Relaxed structures: Fm-3m Al(110) on Pm-3m CoGa(110)

2 cells of Al(110) on 2 of CoGa(110), with [1-12] along [1-11]; the film is strained by +0.8% and +0.8% in the plane and −0.4% along its normal. The learned potential PET-MAD placed the film on the substrate, for up to three pairs of terminations. DFT then relaxed up to 6 Å on each side of the interface, with the rest of the substrate held and the rest of the film rigid, and the same atoms of each slab alone.

The interface (Al18Co12Ga12), relaxed in r2SCAN+rVV10:
42
Lattice="2.8358 4.0104 0 -2.8358 4.0104 0 0 0 38.4" pbc="T T F"
Ga -1.42 4.011 7.58
Ga 1.416 4.011 7.58
Co -0.001 2.005 7.866
Co -0.001 6.016 7.866
Ga 1.417 2.003 9.754
Co -0.001 4.008 9.789
Ga 1.417 6.014 9.754
Co -0.001 8.018 9.789
Ga -1.418 4.01 11.746
Ga 1.417 4.01 11.746
Co 0 2.005 11.769
Co 0 6.015 11.769
Ga -1.418 2.004 13.758
Co 0 4.009 13.761
Ga -1.417 6.014 13.758
Co 0 8.02 13.761
Co 0 2.003 15.754
Ga -1.417 4.008 15.768
Ga 1.418 4.008 15.768
Co 0 6.014 15.754
Co 0.001 4.008 17.78
Ga -1.417 6.013 17.806
Ga 1.419 6.013 17.806
Co 0.001 8.018 17.78
Al -1.417 4.007 19.757
Al 1.419 4.007 19.757
Al 0.001 2.002 21.141
Al 0.002 6.012 21.141
Al -1.416 4.007 22.555
Al 1.42 4.007 22.555
Al 0.002 2.002 23.932
Al 0.002 6.012 23.932
Al -1.416 4.007 25.363
Al 1.42 4.007 25.363
Al 0.002 2 26.793
Al 0.002 6.011 26.793
Al -1.416 4.006 28.153
Al 1.42 4.006 28.153
Al 0.001 2.001 29.617
Al 0 6.011 29.617
Al -1.417 4.004 30.915
Al 1.419 4.004 30.915

The strained slab of Fm-3m Al(110) alone (Al18), relaxed in r2SCAN+rVV10:
18
Lattice="2.8358 4.0104 0 -2.8358 4.0104 0 0 0 25.6" pbc="T T F"
Al -1.415 4.005 7.107
Al 1.421 4.005 7.107
Al 0.003 2 8.429
Al 0.003 6.01 8.429
Al -1.415 4.005 9.922
Al 1.421 4.005 9.922
Al 0.003 2 11.318
Al 0.003 6.011 11.318
Al -1.416 4.005 12.794
Al 1.42 4.005 12.794
Al 0.002 1.998 14.223
Al 0.002 6.009 14.223
Al -1.415 4.004 15.583
Al 1.42 4.004 15.583
Al 0.001 1.999 17.048
Al 0.001 6.009 17.048
Al -1.417 4.002 18.345
Al 1.419 4.002 18.345
